Relaxed surfaces of MoAs2Se (P-1)

Miller indices refer to the conventional cell with roughly a = 6.3 Å, b = 6.5 Å, c = 8.5 Å, alpha = 79.0°, beta = 91.3°, gamma = 90.0°. A slab's termination, or an adsorbate's site, needn't be the most stable one. Unless it was free, the lattice is the bulk crystal's, which may come from another functional.

A (001) slab with H added as an adsorbate (As16HMo8Se8), relaxed in r2SCAN with the first 16 atoms held:
33
Lattice="0.0021 6.3216 0 -6.4764 0 0 0 0 29.3882" pbc="T T F"
As -6.151 2.413 5.809
As -1.945 2.406 5.813
As -5.317 4.299 7.107
As -2.784 4.294 7.11
Se -0.827 0.645 8.869
Se -4.049 0.691 8.866
As -5.645 3.728 9.511
As -2.464 3.731 9.511
Mo -5.678 1.316 10.626
Mo -2.436 1.33 10.649
Mo -4.055 5.366 10.808
Mo -0.821 5.353 10.785
As -4.089 2.954 11.923
As -0.794 2.952 11.922
Se -5.685 6 12.566
Se -2.431 6.023 12.57
As -4.417 2.385 14.332
As -0.467 2.39 14.325
As -3.699 4.481 15.402
As -1.193 4.483 15.404
Se -5.685 0.838 17.163
Se -2.45 0.862 17.152
As -4.019 3.907 17.834
As -0.879 3.907 17.833
Mo -4.063 1.501 18.923
Mo -0.834 1.502 18.919
Mo -5.687 5.552 19.12
Mo -2.448 5.577 19.125
As -5.687 3.139 20.207
As -2.449 3.126 20.274
Se -4.066 6.212 20.891
Se -0.831 6.216 20.89
H -5.691 2.956 21.711

A (001) slab with H added as an adsorbate (As16HMo8Se8), relaxed in r2SCAN with the first 16 atoms held:
33
Lattice="0.0021 6.3216 0 -6.4764 0 0 0 0 29.3882" pbc="T T F"
Se -4.079 6.269 5.998
Se -0.814 6.261 5.996
As -5.679 3.142 6.613
As -2.45 3.194 6.87
Mo -5.684 5.577 7.768
Mo -2.448 5.617 7.755
Mo -4.082 1.525 7.994
Mo -0.816 1.528 7.983
As -4.086 3.927 9.027
As -0.81 3.927 9.022
Se -5.695 0.84 9.747
Se -2.441 0.863 9.743
As -3.708 4.485 11.5
As -1.183 4.484 11.494
As -4.418 2.378 12.565
As -0.466 2.379 12.57
Se -5.682 5.975 14.317
Se -2.431 6.009 14.321
As -4.083 2.933 14.978
As -0.796 2.937 14.978
Mo -0.815 5.34 16.1
Mo -4.054 5.352 16.08
Mo -5.685 1.288 16.268
Mo -2.439 1.311 16.261
As -5.662 3.707 17.352
As -2.474 3.71 17.391
Se -0.817 0.649 18.046
Se -4.062 0.661 18.031
As -2.86 4.231 19.78
As -5.383 4.092 19.859
H -2.488 1.233 20.594
As -6.118 1.961 20.597
As -1.942 2.483 21.277

A (001) slab with OH added as an adsorbate (As16HMo8OSe8), relaxed in r2SCAN with the first 16 atoms held:
34
Lattice="0.0021 6.3216 0 -6.4764 0 0 0 0 29.3882" pbc="T T F"
As -6.151 2.413 5.809
As -1.945 2.406 5.813
As -5.317 4.299 7.107
As -2.784 4.294 7.11
Se -0.827 0.645 8.869
Se -4.049 0.691 8.866
As -5.645 3.728 9.511
As -2.464 3.731 9.511
Mo -5.678 1.316 10.626
Mo -2.436 1.33 10.649
Mo -4.055 5.366 10.808
Mo -0.821 5.353 10.785
As -4.089 2.954 11.923
As -0.794 2.952 11.922
Se -5.685 6 12.566
Se -2.431 6.023 12.57
As -4.42 2.384 14.332
As -0.471 2.384 14.327
As -3.7 4.481 15.399
As -1.196 4.484 15.399
Se -2.447 0.855 17.149
Se -5.686 0.852 17.159
As -4.011 3.918 17.843
As -0.883 3.918 17.842
Mo -4.052 1.511 18.916
Mo -0.843 1.511 18.915
Mo -5.685 5.571 19.117
Mo -2.448 5.588 19.135
As -5.687 3.185 20.165
As -2.448 3.123 20.265
Se -4.066 6.231 20.895
Se -0.827 6.226 20.896
O -5.685 3.158 21.955
H -5.717 2.244 22.268
